Relaxed structures from a DFT study of the gas-phase reaction Hf(CH3O)3Cp + C6H5OH → Hf(OC6H5)(CH3O)3 + CpH; second reactant: a molecular model of a phenolic hydroxyl, surface modeled: an oxidised carbon mask, or a resist

They can include metastable forms and fragments. Learned potentials proposed many of the starting structures.

A free molecule (9 C, 14 H, 1 Hf and 4 O atoms, singlet), relaxed in ωB97X-D3(BJ):
28
pbc="F F F"
Hf -1.049 0.219 -0.918
C -4.08 -0.104 0.399
H -4.595 0.871 0.44
H -4.696 -0.795 -0.203
H -4.017 -0.504 1.426
O -2.807 0.032 -0.155
C -0.822 -1.636 -3.663
H -0.018 -2.386 -3.571
H -1.772 -2.169 -3.844
H -0.607 -1.007 -4.546
O -0.904 -0.856 -2.51
C -0.545 3.404 -1.706
H 0.323 3.838 -1.18
H -0.371 3.498 -2.792
H -1.439 3.999 -1.447
O -0.719 2.067 -1.347
O 0.282 -0.383 0.384
C 1.301 -0.541 1.249
C 1.549 -1.797 1.819
H 0.903 -2.636 1.548
C 2.606 -1.958 2.715
H 2.792 -2.942 3.155
C 3.423 -0.876 3.053
H 4.249 -1.007 3.756
C 3.173 0.374 2.482
H 3.806 1.229 2.738
C 2.119 0.546 1.585
H 1.915 1.52 1.132

The reactants' complex (14 C, 20 H, 1 Hf and 4 O atoms, singlet), relaxed in ωB97X-D3(BJ):
39
pbc="F F F"
Hf -0.414 -0.301 1.366
C -0.616 -1.753 4.311
H 0.143 -1.485 5.067
H -0.651 -2.855 4.24
H -1.599 -1.402 4.676
O -0.302 -1.188 3.079
C 1.727 2.018 1.854
H 2.02 1.853 2.906
H 2.619 2.357 1.299
H 0.98 2.834 1.829
O 1.218 0.84 1.282
C -0.131 -2.364 -1.166
H -0.393 -1.712 -2.018
H -0.874 -3.178 -1.096
H 0.857 -2.808 -1.374
O -0.088 -1.635 0.025
C -2.195 0.698 -0.097
H -2.098 0.532 -1.17
C -2.856 -0.159 0.825
H -3.369 -1.089 0.578
C -2.715 0.398 2.12
H -3.096 -0.031 3.047
C -1.957 1.591 2.006
H -1.666 2.248 2.827
C -1.645 1.779 0.633
H -1.064 2.602 0.217
O 2.787 -0.071 -0.802
H 2.285 0.282 -0.035
C 2.05 0.069 -1.932
C 2.404 -0.698 -3.051
H 3.261 -1.372 -2.973
C 1.66 -0.604 -4.225
H 1.944 -1.213 -5.09
C 0.555 0.249 -4.307
H -0.028 0.316 -5.229
C 0.217 1.026 -3.197
H -0.633 1.714 -3.25
C 0.959 0.946 -2.018
H 0.705 1.565 -1.155
